Relaxed structures: I4/m Ti5Se4(100) on Fm-3m NaCl(100)

4 cells of Ti5Se4(100) on 9 of NaCl(100), with [012] along [011]; the film is strained by +4.4% and −1.3% in the plane and −1.2% along its normal. The learned potential PET-MAD placed the film on the substrate, for up to three pairs of terminations. DFT then relaxed up to 6 Å on each side of the interface, with the rest of the substrate held and the rest of the film rigid, and the same atoms of each slab alone.

The interface (63 Cl, 63 Na, 48 Se and 60 Ti atoms), relaxed in r2SCAN+rVV10:
234
Lattice="-11.7764 0 0 -3.9255 -11.7764 0 0 0 48" pbc="T T F"
Cl -13.736 -9.816 6.859
Cl -9.811 -9.816 6.859
Cl -5.885 -9.816 6.859
Cl -13.736 -5.891 6.859
Cl -9.811 -5.891 6.859
Cl -5.885 -5.891 6.859
Cl -9.811 -1.965 6.859
Cl -5.885 -1.965 6.859
Cl -1.96 -1.965 6.859
Na -11.773 -7.852 6.965
Na -7.848 -7.852 6.965
Na -3.922 -7.852 6.965
Na -11.773 -3.926 6.965
Na -7.848 -3.926 6.965
Na -3.922 -3.926 6.965
Na -11.773 -0.001 6.965
Na -7.848 -0.001 6.965
Na -3.922 -0.001 6.965
Na -13.728 -9.809 9.673
Na -9.803 -9.809 9.673
Na -5.877 -9.809 9.673
Cl -11.774 -7.851 9.704
Cl -7.848 -7.851 9.704
Cl -3.923 -7.851 9.704
Na -13.728 -5.883 9.673
Na -9.803 -5.883 9.673
Na -5.877 -5.883 9.673
Cl -11.774 -3.926 9.704
Cl -7.848 -3.926 9.704
Cl -3.923 -3.926 9.704
Na -9.803 -1.958 9.673
Na -5.877 -1.958 9.673
Na -1.952 -1.958 9.673
Cl -11.774 -0.001 9.704
Cl -7.848 -0.001 9.704
Cl -3.923 -0.001 9.704
Cl -13.739 -9.814 12.471
Cl -9.814 -9.814 12.471
Cl -5.888 -9.814 12.471
Na -11.776 -7.851 12.471
Na -7.851 -7.851 12.471
Na -3.925 -7.851 12.471
Cl -9.814 -5.888 12.471
Cl -5.888 -5.888 12.471
Cl -1.963 -5.888 12.471
Na -11.776 -3.925 12.471
Na -7.851 -3.925 12.471
Na -3.925 -3.925 12.471
Cl -9.814 -1.963 12.471
Cl -5.888 -1.963 12.471
Cl -1.963 -1.963 12.471
Na -7.851 0 12.471
Na -3.925 0 12.471
Na 0 0 12.471
Na -13.739 -9.814 15.247
Na -9.814 -9.814 15.247
Na -5.888 -9.814 15.247
Cl -11.776 -7.851 15.247
Cl -7.851 -7.851 15.247
Cl -3.925 -7.851 15.247
Na -9.814 -5.888 15.247
Na -5.888 -5.888 15.247
Na -1.963 -5.888 15.247
Cl -11.776 -3.925 15.247
Cl -7.851 -3.925 15.247
Cl -3.925 -3.925 15.247
Na -9.814 -1.963 15.247
Na -5.888 -1.963 15.247
Na -1.963 -1.963 15.247
Cl -7.851 0 15.247
Cl -3.925 0 15.247
Cl 0 0 15.247
Cl -13.739 -9.814 18.023
Cl -9.814 -9.814 18.023
Cl -5.888 -9.814 18.023
Na -11.776 -7.851 18.023
Na -7.851 -7.851 18.023
Na -3.925 -7.851 18.023
Cl -9.814 -5.888 18.023
Cl -5.888 -5.888 18.023
Cl -1.963 -5.888 18.023
Na -11.776 -3.925 18.023
Na -7.851 -3.925 18.023
Na -3.925 -3.925 18.023
Cl -9.814 -1.963 18.023
Cl -5.888 -1.963 18.023
Cl -1.963 -1.963 18.023
Na -7.851 0 18.023
Na -3.925 0 18.023
Na 0 0 18.023
Na -13.76 -9.809 20.704
Na -5.915 -9.802 20.687
Cl -15.679 -11.743 20.795
Cl -3.89 -7.852 20.84
Cl -7.87 -7.818 20.787
Na -9.841 -5.876 20.774
Cl -11.783 -3.897 20.798
Cl -7.844 -3.907 20.804
Cl -3.948 -3.938 20.814
Na -1.982 -1.953 20.811
Na -9.814 -1.944 20.817
Cl -3.973 -0.003 20.776
Cl -11.794 -11.716 20.868
Na -9.808 -9.783 20.876
Cl -11.832 -7.888 20.882
Na -5.89 -5.892 20.88
Na -1.957 -5.859 20.885
Na -5.898 -1.96 20.868
Cl -5.945 -9.81 23.268
Cl -9.85 -5.844 23.44
Cl -2.026 -1.99 23.526
Na -7.857 -11.755 23.573
Na -4.054 -11.756 23.605
Na -7.87 -7.831 23.633
Na -11.761 -3.86 23.643
Na -7.928 -3.894 23.574
Na -3.923 -3.931 23.623
Cl -9.794 -1.765 23.551
Cl -9.89 -9.782 23.717
Na -4.008 -7.84 23.655
Na -11.754 -7.747 23.734
Cl -1.968 -5.899 23.686
Cl -5.898 -1.979 23.698
Na -7.771 -0.013 23.68
Cl -5.863 -5.871 23.763
Cl -14.191 -9.731 24.832
Se -6.136 -9.527 26.483
Se -8.264 -6.652 26.5
Se -10.145 -3.718 26.477
Se -0.398 -0.743 26.479
Ti -3.699 -10.08 27.125
Ti -5.869 -7.077 27.285
Ti -9.8 -1.279 27.303
Ti -7.784 -4.26 27.367
Ti -6.187 -11.615 28.006
Ti -8.066 -8.787 28.001
Ti -10.142 -5.778 28.027
Ti -12.037 -2.846 28.002
Se -13.375 -10.718 28.436
Se -3.598 -7.769 28.374
Se -7.543 -1.88 28.42
Se -5.533 -4.806 28.454
Ti -5.705 -9.236 29.08
Ti -7.695 -6.308 29.091
Ti -9.679 -3.355 29.096
Ti -11.637 -0.361 29.066
Se -7.927 -10.749 29.642
Se -9.891 -7.829 29.595
Se -11.883 -4.861 29.632
Se -2.045 -1.903 29.595
Ti -14.943 -9.586 30.242
Ti -5.12 -6.667 30.27
Ti -7.098 -3.694 30.273
Ti -9.058 -0.768 30.277
Ti -5.753 -11.434 30.903
Ti -7.732 -8.463 30.912
Ti -9.696 -5.56 30.899
Ti -11.661 -2.578 30.907
Se -11.104 -11.04 31.227
Se -13.068 -8.091 31.224
Se -3.255 -5.149 31.228
Se -5.215 -2.2 31.226
Se -5.24 -8.882 31.662
Se -7.202 -5.926 31.66
Se -9.176 -2.989 31.667
Se -11.133 -0.036 31.652
Ti -8.674 -11.449 31.986
Ti -10.633 -8.5 31.974
Ti -12.601 -5.566 31.988
Ti -2.778 -2.608 31.971
Ti -13.15 -10.317 32.6
Ti -3.336 -7.372 32.6
Ti -5.299 -4.428 32.6
Ti -7.262 -1.484 32.6
Se -8.505 -9.177 33.263
Se -10.468 -6.233 33.263
Se -12.431 -3.289 33.263
Se -2.617 -0.345 33.263
Ti -10.64 -10.698 33.828
Ti -12.603 -7.754 33.828
Ti -2.789 -4.81 33.828
Ti -4.752 -1.866 33.828
Se -14.738 -9.271 34.395
Se -4.925 -6.327 34.395
Se -6.887 -3.383 34.395
Se -8.85 -0.439 34.395
Ti -8.133 -11.073 35.059
Ti -10.096 -8.129 35.059
Ti -12.059 -5.185 35.059
Ti -2.245 -2.241 35.059
Ti -12.613 -9.952 35.682
Ti -2.799 -7.008 35.682
Ti -4.762 -4.064 35.682
Ti -6.724 -1.12 35.682
Se -6.212 -9.564 35.958
Se -8.175 -6.62 35.958
Se -10.137 -3.676 35.958
Se -0.324 -0.732 35.958
Se -10.17 -10.348 36.436
Se -12.133 -7.404 36.436
Se -2.319 -4.46 36.436
Se -4.282 -1.515 36.436
Ti -3.729 -9.961 36.739
Ti -5.692 -7.017 36.739
Ti -7.655 -4.073 36.739
Ti -9.618 -1.129 36.739
Ti -8.278 -8.841 37.358
Ti -10.241 -5.897 37.358
Ti -12.204 -2.953 37.358
Ti -2.39 -0.009 37.358
Se -13.343 -10.639 38.045
Se -3.53 -7.695 38.045
Se -5.492 -4.751 38.045
Se -7.455 -1.807 38.045
Ti -5.727 -9.211 38.538
Ti -7.69 -6.267 38.538
Ti -9.653 -3.323 38.538
Ti -11.616 -0.379 38.538
Se -7.883 -10.696 39.188
Se -9.845 -7.752 39.188
Se -11.808 -4.808 39.188
Se -1.995 -1.864 39.188
Ti -3.349 -9.724 39.666
Ti -5.312 -6.78 39.666
Ti -7.275 -3.836 39.666
Ti -9.238 -0.892 39.666
Ti -5.631 -11.294 40.279
Ti -7.594 -8.35 40.279
Ti -9.557 -5.405 40.279
Ti -11.52 -2.461 40.279
Se -5.255 -8.895 41.195
Se -7.217 -5.951 41.195
Se -9.18 -3.007 41.195
Se -11.143 -0.063 41.195

The strained slab of I4/m Ti5Se4(100) alone (48 Se and 60 Ti atoms), relaxed in r2SCAN+rVV10:
108
Lattice="-11.7764 0 0 -3.9255 -11.7764 0 0 0 28" pbc="T T F"
Se -6.244 -9.541 6.627
Se -8.211 -6.599 6.628
Se -10.17 -3.652 6.627
Se -0.359 -0.711 6.628
Ti -3.904 -10.087 7.524
Ti -5.869 -7.14 7.524
Ti -7.829 -4.199 7.523
Ti -9.794 -1.251 7.524
Ti -6.195 -11.654 8.153
Ti -8.154 -8.715 8.153
Ti -10.121 -5.766 8.153
Ti -12.08 -2.826 8.153
Se -13.435 -10.69 8.634
Se -3.623 -7.746 8.633
Se -5.585 -4.802 8.634
Se -7.548 -1.858 8.633
Ti -5.778 -9.226 9.267
Ti -7.742 -6.281 9.267
Ti -9.703 -3.339 9.267
Ti -11.666 -0.394 9.267
Se -7.971 -10.742 9.771
Se -9.933 -7.798 9.768
Se -11.897 -4.854 9.771
Se -2.082 -1.91 9.768
Ti -3.198 -9.577 10.466
Ti -5.161 -6.634 10.466
Ti -7.124 -3.689 10.466
Ti -9.086 -0.746 10.466
Ti -5.809 -11.422 11.072
Ti -7.772 -8.476 11.072
Ti -9.734 -5.534 11.072
Ti -11.697 -2.588 11.072
Se -11.134 -11.022 11.404
Se -13.096 -8.078 11.404
Se -3.283 -5.134 11.404
Se -5.245 -2.19 11.405
Se -5.285 -8.865 11.843
Se -7.248 -5.921 11.843
Se -9.211 -2.977 11.843
Se -11.173 -0.033 11.843
Ti -8.7 -11.433 12.147
Ti -10.663 -8.489 12.146
Ti -12.626 -5.545 12.147
Ti -2.812 -2.601 12.146
Ti -13.182 -10.305 12.773
Ti -3.368 -7.361 12.773
Ti -5.331 -4.417 12.773
Ti -7.294 -1.472 12.773
Se -8.537 -9.165 13.436
Se -10.5 -6.221 13.436
Se -12.463 -3.277 13.436
Se -2.649 -0.333 13.436
Ti -10.672 -10.686 14.001
Ti -12.635 -7.742 14.001
Ti -2.821 -4.798 14.001
Ti -4.784 -1.854 14.001
Se -14.77 -9.259 14.567
Se -4.957 -6.315 14.567
Se -6.919 -3.371 14.567
Se -8.882 -0.427 14.567
Ti -8.165 -11.061 15.232
Ti -10.128 -8.117 15.232
Ti -12.091 -5.173 15.232
Ti -2.277 -2.229 15.232
Ti -12.645 -9.941 15.855
Ti -2.831 -6.997 15.855
Ti -4.794 -4.052 15.855
Ti -6.756 -1.108 15.855
Se -6.244 -9.552 16.131
Se -8.207 -6.608 16.131
Se -10.169 -3.664 16.131
Se -0.356 -0.72 16.131
Se -10.202 -10.336 16.609
Se -12.165 -7.392 16.609
Se -2.351 -4.448 16.609
Se -4.314 -1.504 16.609
Ti -3.761 -9.949 16.912
Ti -5.724 -7.005 16.912
Ti -7.687 -4.061 16.912
Ti -9.65 -1.117 16.912
Ti -6.347 -11.773 17.531
Ti -8.31 -8.829 17.531
Ti -10.273 -5.885 17.531
Ti -12.236 -2.941 17.531
Se -13.375 -10.628 18.218
Se -3.562 -7.684 18.218
Se -5.524 -4.74 18.218
Se -7.487 -1.796 18.218
Ti -5.759 -9.199 18.711
Ti -7.722 -6.255 18.711
Ti -9.685 -3.311 18.711
Ti -11.648 -0.367 18.711
Se -7.915 -10.684 19.36
Se -9.877 -7.74 19.36
Se -11.84 -4.796 19.36
Se -2.027 -1.852 19.36
Ti -3.381 -9.712 19.839
Ti -5.344 -6.768 19.839
Ti -7.307 -3.824 19.839
Ti -9.27 -0.88 19.839
Ti -5.663 -11.282 20.452
Ti -7.626 -8.338 20.452
Ti -9.589 -5.394 20.452
Ti -11.551 -2.45 20.452
Se -5.287 -8.883 21.368
Se -7.249 -5.939 21.368
Se -9.212 -2.995 21.368
Se -11.175 -0.051 21.368
